Relaxed surfaces of NiFe6Ir3 (R3m)

Miller indices refer to the conventional cell with roughly a = 4.2 Å, c = 25.6 Å. A slab's termination, or an adsorbate's site, needn't be the most stable one. Unless it was free, the lattice is the bulk crystal's, which may come from another functional.

A (0001) slab (24 Fe, 12 Ir and 4 Ni atoms, net moment 89 μB), relaxed in r2SCAN with the first 22 atoms held:
40
Lattice="4.1782 0 0 0 7.2368 0 0 0 31.3802" pbc="T T F"
Fe 2.089 1.206 11.385
Fe 0 4.825 11.385
Ir 0 0 12.278
Ir 2.089 3.618 12.278
Fe 0 2.412 13.109
Fe 2.089 6.031 13.109
Ir 2.089 1.206 14.025
Ir 0 4.825 14.025
Fe 0 0 14.862
Fe 2.089 3.618 14.862
Ni 0 2.412 15.69
Ni 2.089 6.031 15.69
Fe 2.089 1.206 16.565
Fe 0 4.825 16.565
Ir 0 0 17.369
Ir 2.089 3.618 17.369
Fe 0 2.412 18.254
Fe 2.089 6.031 18.254
Fe 2.089 1.206 19.089
Fe 0 4.825 19.089
Fe 0 0 19.915
Fe 2.089 3.618 19.915
Ni 0 7.229 7.568
Fe 2.089 5.985 8.037
Fe 0 2.434 8.096
Ir 2.089 1.188 8.84
Ir 0 4.836 8.906
Fe 2.089 3.609 9.581
Fe 0 0.009 9.78
Fe 0 2.42 10.565
Fe 2.089 6.025 10.577
Ir 0 2.429 20.802
Ir 2.089 6.013 20.811
Fe 2.089 1.198 21.563
Fe 0 4.835 21.825
Ir 2.089 3.611 22.478
Ir 0 0.008 22.563
Fe 0 2.455 23.424
Fe 2.089 6.009 23.388
Ni 2.089 1.212 23.779

A (0001) slab (12 Fe, 6 Ir and 2 Ni atoms, net moment 44.5 μB), relaxed in r2SCAN with the first 10 atoms held:
20
Lattice="4.1782 0 0 -2.0891 3.6184 0 0 0 30.5051" pbc="T T F"
Ir 2.089 1.206 11.403
Fe 0 0 12.234
Ir 0 2.412 13.15
Fe 2.089 1.206 13.987
Ni 0 0 14.815
Fe 0 2.412 15.69
Ir 2.089 1.206 16.494
Fe 0 0 17.379
Fe 0 2.412 18.214
Fe 2.089 1.206 19.04
Fe 0 0 7.299
Ir 0 2.412 8.082
Fe 2.089 1.206 8.73
Fe 0 0 9.711
Fe 0 2.412 10.528
Ir 0 0 19.928
Fe 0 2.412 20.738
Ir 2.089 1.206 21.696
Fe 0 0 22.585
Ni 0 2.412 22.974

A (11-20) slab (30 Fe, 15 Ir and 5 Ni atoms, net moment 112.3 μB), relaxed in r2SCAN:
50
Lattice="7.2368 0 0 2.4123 8.5301 0 0 0 22.6763" pbc="T T F"
Fe 7.269 7.698 7.036
Fe 2.386 0.853 7.086
Fe 7.207 2.552 7.119
Fe 4.837 4.24 7.103
Fe 2.434 5.994 7.064
Fe 2.389 3.414 7.23
Ir 7.257 5.102 7.243
Ir 4.858 6.839 7.244
Ir 4.799 1.703 7.27
Ni 7.226 0.012 7.356
Fe 6.027 0.887 9.25
Ir 1.222 1.685 9.236
Fe 3.618 2.558 9.248
Fe 8.429 4.236 9.244
Ir 3.594 5.099 9.232
Fe 6.024 5.948 9.231
Ir 8.44 6.876 9.228
Fe 3.642 7.686 9.227
Ni 6.047 8.519 9.245
Fe 6.028 3.407 9.264
Fe 2.419 0.873 11.338
Ir 4.829 1.685 11.338
Fe 7.247 2.567 11.338
Fe 2.407 3.4 11.338
Fe 4.81 4.229 11.338
Ir 7.227 5.12 11.338
Fe 2.399 5.949 11.338
Ir 4.819 6.855 11.338
Fe 7.238 7.699 11.338
Ni 2.422 8.525 11.338
Fe 6.027 0.887 13.427
Ir 1.222 1.685 13.44
Fe 3.618 2.558 13.428
Fe 6.028 3.407 13.412
Fe 8.429 4.236 13.432
Ir 3.594 5.099 13.445
Fe 6.024 5.948 13.446
Ir 8.44 6.876 13.448
Fe 3.642 7.686 13.45
Ni 6.047 8.519 13.431
Ni 7.226 0.012 15.32
Ir 4.799 1.703 15.406
Fe 2.389 3.414 15.446
Ir 7.257 5.102 15.433
Ir 4.858 6.839 15.432
Fe 2.386 0.853 15.59
Fe 7.207 2.552 15.557
Fe 4.837 4.24 15.573
Fe 2.434 5.994 15.612
Fe 7.269 7.698 15.64

A (1 0 -1 10) slab (30 Fe, 15 Ir and 5 Ni atoms, net moment 112.4 μB), relaxed in r2SCAN with the first 10 atoms held:
50
Lattice="4.1782 0 0 0 14.7729 0 0 0 22.7434" pbc="T T F"
Ir 2.089 8.888 11.339
Fe 0 1.481 11.368
Fe 2.089 2.948 11.382
Fe 0 4.409 11.405
Ir 2.089 5.91 11.372
Fe 0 7.374 11.39
Fe 0 10.356 11.352
Ni 2.089 11.819 11.372
Fe 0 13.309 11.354
Ir 2.089 14.758 11.394
Fe 0 1.471 7.097
Fe 0 4.455 7.075
Fe 0 7.367 7.089
Fe 0 10.322 7.161
Fe 0 13.309 7.196
Ir 2.089 2.963 7.284
Ir 2.089 8.836 7.287
Fe 2.089 11.812 7.29
Ir 2.089 14.769 7.288
Ni 2.089 5.909 7.387
Ir 0 5.936 9.236
Fe 2.089 10.334 9.242
Fe 0 0.001 9.301
Fe 2.089 1.456 9.304
Ir 0 2.956 9.285
Fe 2.089 4.406 9.298
Fe 2.089 7.419 9.251
Ni 0 8.837 9.307
Ir 0 11.794 9.286
Fe 2.089 13.297 9.272
Fe 2.089 1.474 13.446
Fe 2.089 4.425 13.448
Ir 0 11.87 13.442
Ni 0 0.01 13.454
Ir 0 2.919 13.493
Fe 0 5.886 13.456
Fe 2.089 7.358 13.498
Ir 0 8.867 13.486
Fe 2.089 10.345 13.505
Fe 2.089 13.331 13.457
Ir 2.089 0.04 15.431
Ni 2.089 2.935 15.356
Ir 2.089 5.867 15.454
Fe 2.089 8.893 15.476
Ir 2.089 11.87 15.47
Fe 0 1.489 15.649
Fe 0 4.398 15.598
Fe 0 7.363 15.558
Fe 0 10.373 15.62
Fe 0 13.336 15.707

A (10-17) slab (24 Fe, 12 Ir and 4 Ni atoms, net moment 90.1 μB), relaxed in r2SCAN with the first 16 atoms held:
40
Lattice="4.1782 0 0 -2.0891 12.0019 0 0 0 24.337" pbc="T T F"
Ir 0 8.004 10.237
Fe 2.089 9.443 10.51
Ir 0 10.942 10.723
Fe 0 0.384 10.991
Ni 2.089 1.821 11.266
Fe 0 3.291 11.507
Ir 2.089 4.711 11.799
Fe 0 6.189 12.034
Fe 2.089 7.631 12.303
Fe 0 9.066 12.58
Ir 2.089 10.55 12.808
Fe 0 11.988 13.082
Ir 0 1.486 13.294
Fe 2.089 2.929 13.563
Ni 0 4.366 13.837
Fe 2.089 5.837 14.079
Fe 2.09 2.691 7.394
Fe 0.001 4.155 7.501
Ir 2.09 5.504 7.789
Fe 0.001 6.964 7.821
Ir 2.09 8.381 8.271
Fe 0.001 9.86 8.326
Fe 2.089 0.65 8.861
Ni 2.089 11.236 8.868
Ir 0 2.151 9.163
Fe 2.089 3.648 9.494
Fe 0 5.118 9.771
Fe 2.089 6.548 10.022
Ir 0 7.226 14.372
Fe 2.089 8.714 14.564
Fe 0 10.163 14.851
Fe 2.089 11.677 15.273
Ir 2.089 1.109 15.352
Fe 0 2.557 15.788
Ir 2.089 4.035 15.759
Fe 0 5.429 16.24
Ni 2.089 6.887 16.218
Fe -0.001 8.255 16.701
Ir 2.089 9.696 16.77
Fe -0.001 11.134 17.044

A (10-11) slab (36 Fe, 18 Ir and 6 Ni atoms, net moment 135.1 μB), relaxed in r2SCAN with the first 22 atoms held:
60
Lattice="4.1782 0 0 0 17.2299 0 0 0 25.0683" pbc="T T F"
Fe 2.089 3.535 10.743
Fe 0 12.15 10.743
Fe 2.089 1.036 11.096
Fe 0 9.651 11.096
Ir 0 7.136 11.452
Ir 2.089 15.751 11.452
Fe 0 4.522 11.821
Fe 2.089 13.137 11.821
Ir 0 2.001 12.178
Ir 2.089 10.616 12.178
Fe 2.089 8.134 12.529
Fe 0 16.749 12.529
Ir 2.089 5.575 12.891
Ir 0 14.19 12.891
Fe 2.089 3.046 13.248
Fe 0 11.661 13.248
Ni 2.089 0.507 13.607
Ni 0 9.122 13.607
Fe 0 6.567 13.969
Fe 2.089 15.182 13.969
Fe 0 4.042 14.326
Fe 2.089 12.657 14.326
Fe 0 2.851 7.427
Fe 0 0.326 7.615
Fe 2.089 9.024 7.68
Ir 2.089 6.512 7.999
Ir 0 15.066 8.037
Fe 2.089 3.982 8.283
Fe 0 12.533 8.295
Ir 2.089 1.45 8.595
Ir 0 10.033 8.701
Fe 0 7.543 8.834
Fe 2.089 16.184 8.833
Ir 0 4.991 9.268
Ir 2.089 13.624 9.295
Fe 2.089 11.168 9.55
Fe 0 2.504 9.706
Ni 0 0.055 10.081
Ni 2.089 8.666 10.091
Fe 2.089 6.068 10.358
Fe 0 14.68 10.387
Fe 0 1.545 14.636
Fe 2.089 10.166 14.658
Ir 2.089 7.634 15.024
Ir 0 16.243 15.029
Fe 0 13.658 15.361
Fe 2.089 4.998 15.522
Ir 2.089 2.51 15.747
Ir 0 11.142 15.79
Fe 2.089 0 16.272
Fe 0 8.653 16.279
Ir 0 6.124 16.405
Ir 2.089 14.706 16.522
Fe 0 3.588 16.734
Ni 0 1.052 16.848
Fe 2.089 12.146 16.777
Ni 2.089 9.63 16.897
Fe 2.089 7.158 17.458
Fe 0 15.852 17.527
Fe 0 13.32 17.634

A (10-14) slab (24 Fe, 12 Ir and 4 Ni atoms, net moment 89.8 μB), relaxed in r2SCAN with the first 14 atoms held:
40
Lattice="4.1782 0 0 0 9.8 0 0 0 26.8996" pbc="T T F"
Ir 2.089 2.675 11.563
Fe 2.089 7.594 11.552
Fe 0 3.991 12.204
Ir 0 8.887 12.206
Fe 2.089 0.451 12.82
Ir 2.089 5.382 12.803
Fe 0 6.705 13.441
Fe 0 1.772 13.459
Fe 2.089 3.084 14.103
Ni 2.089 8.019 14.083
Ir 0 4.456 14.712
Fe 0 9.375 14.702
Ir 2.089 0.869 15.356
Fe 2.089 5.773 15.353
Fe 0 8.063 7.445
Fe 2.089 9.456 7.878
Ni 2.089 4.553 8.137
Fe 0 5.757 8.435
Ir 0 0.868 8.526
Fe 2.089 2.222 8.924
Ir 2.089 7.172 9.002
Ir 0 3.518 9.619
Fe 0 8.476 9.718
Fe 2.089 4.938 10.308
Fe 2.089 0.007 10.364
Ni 0 6.231 10.933
Fe 0 1.321 10.97
Fe 0 2.224 15.947
Ir 0 7.156 15.971
Fe 2.089 3.555 16.59
Fe 2.089 8.48 16.554
Ni 0 9.76 17.191
Fe 0 4.877 17.368
Ir 2.089 6.23 17.828
Fe 2.089 1.315 17.963
Ir 0 2.58 18.385
Fe 0 7.451 18.633
Fe 2.089 3.941 18.95
Ir 2.089 8.877 18.937
Fe 0 0.319 19.615

A (2 1 -3 10) slab (54 Fe, 27 Ir and 9 Ni atoms, net moment 203.2 μB), relaxed in r2SCAN with the first 30 atoms held:
90
Lattice="9.8 0 0 -1.7813 10.9099 0 0 0 24.0076" pbc="T T F"
Ni 0.001 0 10.798
Fe 3.553 2.18 10.804
Fe 8.486 2.186 10.786
Fe 2.233 4.365 10.795
Ir 7.164 4.37 10.779
Ir 0.869 6.542 10.81
Fe 5.773 6.543 10.808
Fe -0.425 8.731 10.787
Ir 4.456 8.728 10.798
Fe 3.084 10.904 10.817
Fe 1.356 1.822 11.993
Ir 6.237 1.818 12.004
Ni 0.001 4 12.004
Fe 4.866 3.995 12.023
Fe 3.553 6.181 12.01
Fe 8.486 6.186 11.992
Fe 2.233 8.365 12.001
Ir 7.164 8.37 11.985
Ir 0.869 10.543 12.016
Fe 5.773 10.543 12.014
Fe 4.014 1.455 13.208
Ir 8.945 1.461 13.191
Ir 2.65 3.633 13.223
Fe 7.554 3.634 13.221
Fe 1.356 5.822 13.2
Ir 6.237 5.819 13.21
Ni 0.001 8.001 13.21
Fe 4.866 7.995 13.229
Fe -1.314 10.186 13.198
Fe 3.553 10.181 13.216
Fe 6.777 0.982 7.21
Fe 0.501 3.142 7.24
Fe 4.084 5.346 7.169
Ir 5.428 3.163 7.339
Ir -0.786 5.317 7.308
Fe 7.65 7.531 7.268
Fe 1.396 9.672 7.28
Fe 1.872 0.991 7.381
Ir 2.705 7.502 7.37
Ni 6.308 9.719 7.477
Fe 9.345 0.737 8.25
Ir 4.46 0.678 8.333
Fe 3.112 2.931 8.306
Fe 1.793 5.072 8.337
Fe 6.739 5.067 8.258
Fe 0.411 7.256 8.288
Fe 4.014 9.448 8.26
Ni 8.062 2.83 8.402
Ir 5.393 7.232 8.357
Ir -0.884 9.444 8.397
Fe 2.246 0.351 9.605
Ir 7.161 0.363 9.591
Ir 0.885 2.517 9.61
Fe 5.778 2.523 9.611
Fe -0.43 4.726 9.577
Ir 4.46 4.723 9.599
Fe 3.1 6.882 9.646
Fe 1.784 9.073 9.613
Fe 6.715 9.081 9.605
Ni 7.975 6.954 9.664
Ni 1.812 1.046 14.364
Fe 6.641 1.106 14.418
Fe 0.471 3.28 14.415
Fe 5.325 3.291 14.403
Ir -0.849 5.47 14.402
Fe 3.997 5.48 14.38
Ir 2.636 7.644 14.411
Fe 7.554 7.651 14.41
Fe 1.335 9.833 14.371
Ir 6.224 9.845 14.416
Ir 4.423 0.736 15.63
Ni 1.73 5.182 15.608
Ir -0.875 9.514 15.637
Fe 3.098 2.914 15.704
Ir 7.985 2.938 15.652
Fe 5.317 7.288 15.677
Fe 4.012 9.438 15.707
Fe 9.376 0.753 15.753
Fe 6.654 5.09 15.761
Fe 0.468 7.274 15.773
Ni 1.722 9.194 16.517
Fe 7.054 0.483 16.642
Ir 4.352 4.841 16.649
Ir 0.849 2.684 16.68
Fe 5.688 2.667 16.724
Ir 7.931 7.03 16.672
Fe 2.164 0.485 16.764
Fe -0.5 4.824 16.837
Fe 3.037 7.034 16.782
Fe 6.61 9.213 16.785

A (10-10) slab (54 Fe, 27 Ir and 9 Ni atoms, net moment 203.2 μB), relaxed in r2SCAN with the first 30 atoms held:
90
Lattice="4.1782 0 0 0 25.5904 0 0 0 23.9691" pbc="T T F"
Ni 2.089 0.001 10.778
Fe 2.089 2.565 10.778
Ir 2.089 5.119 10.778
Fe 2.089 7.703 10.778
Ir 2.089 10.21 10.778
Fe 2.089 12.756 10.778
Ir 2.089 15.396 10.778
Fe 2.089 17.936 10.778
Fe 2.089 20.46 10.778
Fe 2.089 23.01 10.778
Fe 0 0.876 11.985
Fe 0 3.4 11.985
Fe 0 5.95 11.985
Ni 0 8.531 11.985
Fe 0 11.095 11.985
Ir 0 13.649 11.985
Fe 0 16.233 11.985
Ir 0 18.74 11.985
Fe 0 21.286 11.985
Ir 0 23.926 11.985
Ir 2.089 1.68 13.191
Fe 2.089 4.226 13.191
Ir 2.089 6.866 13.191
Fe 2.089 9.406 13.191
Fe 2.089 11.93 13.191
Fe 2.089 14.48 13.191
Ni 2.089 17.061 13.191
Fe 2.089 19.625 13.191
Ir 2.089 22.18 13.191
Fe 2.089 24.763 13.191
Fe 0 2.418 7.178
Fe 0 7.538 7.182
Fe 0 12.642 7.212
Fe 0 22.922 7.213
Ir 0 4.928 7.319
Ir 0 10.105 7.344
Ir 0 15.205 7.313
Fe 0 17.73 7.255
Fe 0 20.34 7.358
Ni 0 25.504 7.47
Fe 2.089 0.892 8.229
Fe 2.089 5.956 8.245
Fe 2.089 3.391 8.318
Fe 2.089 11.051 8.251
Ir 2.089 13.559 8.343
Fe 2.089 16.202 8.259
Ir 2.089 18.744 8.35
Fe 2.089 21.322 8.281
Ir 2.089 23.884 8.335
Ni 2.089 8.412 8.353
Ir 0 1.672 9.574
Fe 0 4.205 9.604
Ir 0 6.851 9.577
Fe 0 9.371 9.59
Fe 0 11.916 9.59
Fe 0 14.475 9.573
Ni 0 17.117 9.636
Fe 0 19.614 9.59
Ir 0 22.156 9.58
Fe 0 24.741 9.601
Ni 0 25.542 14.343
Fe 0 2.576 14.378
Ir 0 5.127 14.394
Fe 0 7.719 14.393
Ir 0 10.241 14.378
Fe 0 12.781 14.376
Ir 0 15.387 14.391
Fe 0 17.953 14.356
Fe 0 20.471 14.382
Fe 0 23.034 14.383
Fe 2.089 3.437 15.639
Ni 2.089 8.616 15.591
Ir 2.089 18.766 15.594
Ir 2.089 23.994 15.645
Fe 2.089 0.895 15.692
Fe 2.089 11.06 15.69
Ir 2.089 13.637 15.663
Fe 2.089 21.293 15.708
Fe 2.089 5.961 15.754
Fe 2.089 16.196 15.757
Ni 0 17.152 16.485
Fe 0 12.078 16.622
Ir 0 22.252 16.619
Ir 0 1.893 16.653
Ir 0 6.936 16.651
Fe 0 9.525 16.729
Fe 0 19.691 16.707
Fe 0 4.384 16.808
Fe 0 14.651 16.793
Fe 0 24.907 16.764

A (0 1 -1 20) slab (54 Fe, 27 Ir and 9 Ni atoms, net moment 202.9 μB), relaxed in r2SCAN with the first 30 atoms held:
90
Lattice="4.1782 0 0 0 25.5864 0 0 0 24.0469" pbc="T T F"
Fe 2.089 4.275 10.84
Ni 2.089 6.825 10.817
Fe 2.089 9.391 10.838
Ir 2.089 11.933 10.792
Fe 2.089 14.503 10.822
Fe 2.089 17.055 10.805
Fe 2.089 19.605 10.779
Ir 2.089 22.177 10.817
Fe 2.089 24.728 10.796
Ir 2.089 1.721 10.855
Fe 0 0.863 12.047
Ni 0 3.414 12.023
Fe 0 5.98 12.044
Ir 0 8.522 11.998
Fe 0 11.091 12.028
Fe 0 13.644 12.011
Fe 0 16.193 11.985
Ir 0 18.766 12.024
Fe 0 21.317 12.002
Ir 0 23.896 12.062
Ni 2.089 0.002 13.23
Ir 2.089 5.111 13.204
Fe 2.089 7.68 13.235
Fe 2.089 10.233 13.218
Fe 2.089 12.782 13.192
Ir 2.089 15.354 13.23
Fe 2.089 17.905 13.209
Fe 2.089 2.568 13.25
Ir 2.089 20.485 13.268
Fe 2.089 23.038 13.253
Fe 0 4.446 7.208
Fe 0 9.573 7.244
Fe 0 14.625 7.243
Ir 0 12.132 7.347
Fe 0 19.682 7.292
Fe 0 24.871 7.262
Fe 0 1.873 7.359
Ir 0 7.025 7.374
Ir 0 22.281 7.364
Ni 0 17.134 7.512
Fe 2.089 5.995 8.244
Fe 2.089 0.821 8.294
Fe 2.089 11.168 8.27
Fe 2.089 16.209 8.297
Fe 2.089 21.305 8.319
Ir 2.089 3.439 8.365
Ir 2.089 8.659 8.415
Ni 2.089 13.752 8.423
Ir 2.089 18.765 8.381
Fe 2.089 23.895 8.397
Ir 0 0.028 9.615
Fe 0 2.58 9.605
Fe 0 7.708 9.644
Fe 0 12.804 9.618
Ir 0 15.356 9.604
Fe 0 20.473 9.611
Fe 0 23.041 9.604
Ir 0 5.143 9.654
Ni 0 10.224 9.67
Fe 0 17.934 9.652
Ir 0 1.664 14.418
Fe 0 4.231 14.394
Fe 0 6.802 14.412
Fe 0 9.349 14.382
Ir 0 11.928 14.42
Fe 0 14.46 14.369
Ir 0 17.062 14.449
Ni 0 22.225 14.355
Fe 0 24.729 14.444
Fe 0 19.634 14.487
Fe 2.089 3.38 15.638
Ni 2.089 18.649 15.624
Ir 2.089 23.852 15.636
Fe 2.089 0.876 15.737
Fe 2.089 5.959 15.709
Ir 2.089 8.465 15.674
Fe 2.089 11.076 15.733
Ir 2.089 13.627 15.672
Fe 2.089 16.206 15.812
Fe 2.089 21.269 15.784
Ni 0 15.262 16.533
Ir 0 4.947 16.655
Ir 0 10.135 16.666
Ir 0 20.284 16.733
Fe 0 22.824 16.733
Fe 0 25.402 16.68
Fe 0 2.394 16.787
Fe 0 7.529 16.779
Fe 0 12.744 16.847
Fe 0 17.759 16.819

A (11-23) slab (36 Fe, 18 Ir and 6 Ni atoms, net moment 135.1 μB), relaxed in r2SCAN with the first 22 atoms held:
60
Lattice="7.2368 0 0 -1.2061 8.7822 0 0 0 26.2977" pbc="T T F"
Fe 3.618 6.985 11.021
Ni 6.031 7.789 11.218
Fe 1.206 8.639 11.426
Ir 4.825 0.638 11.618
Fe 0 1.498 11.828
Fe 2.412 2.309 12.027
Fe 4.825 3.11 12.223
Ir 0 3.978 12.436
Fe 2.412 4.785 12.633
Ir 4.825 5.675 12.851
Fe 0 6.488 13.05
Ni 2.412 7.292 13.247
Fe 4.825 8.142 13.456
Ir 1.206 0.141 13.647
Fe 3.618 1.001 13.857
Fe 6.031 1.812 14.056
Fe 1.206 2.614 14.252
Ir 3.618 3.482 14.465
Fe 6.031 4.288 14.662
Ir 1.206 5.178 14.88
Fe 3.618 5.991 15.079
Ni 6.031 6.795 15.276
Fe 2.33 0.84 7.442
Ni 7.195 0.073 7.481
Ir 4.774 1.628 7.702
Fe -0.053 2.484 7.746
Fe 2.352 3.27 8.061
Fe 4.821 4.097 8.112
Ir -0.004 4.899 8.444
Fe 2.437 5.803 8.476
Ir 4.84 6.619 8.819
Fe 0.086 7.404 8.801
Ni 2.354 8.248 9.256
Fe 5.957 0.299 9.401
Ir 1.169 1.1 9.611
Fe 3.592 1.971 9.798
Fe 6.007 2.795 10.022
Fe 1.185 3.599 10.191
Ir 3.596 4.467 10.383
Fe 6.02 5.291 10.573
Ir 1.211 6.178 10.802
Fe 1.209 7.643 15.508
Ir 3.629 8.43 15.7
Fe 0.017 0.514 15.896
Fe 2.431 1.333 16.074
Fe 4.836 2.142 16.284
Ir 0.008 3.006 16.487
Fe 2.436 3.8 16.688
Ir 4.87 4.73 16.917
Fe 0 5.543 17.268
Ni 2.471 6.33 17.282
Fe 4.82 7.197 17.597
Ir 0.011 8.014 17.629
Fe 3.62 0.017 17.983
Fe 6.047 0.892 18.039
Fe 1.279 1.637 18.354
Ir 3.704 2.514 18.437
Fe 6.101 3.3 18.747
Ir 1.292 4.097 18.793
Fe 3.622 5.014 19.035
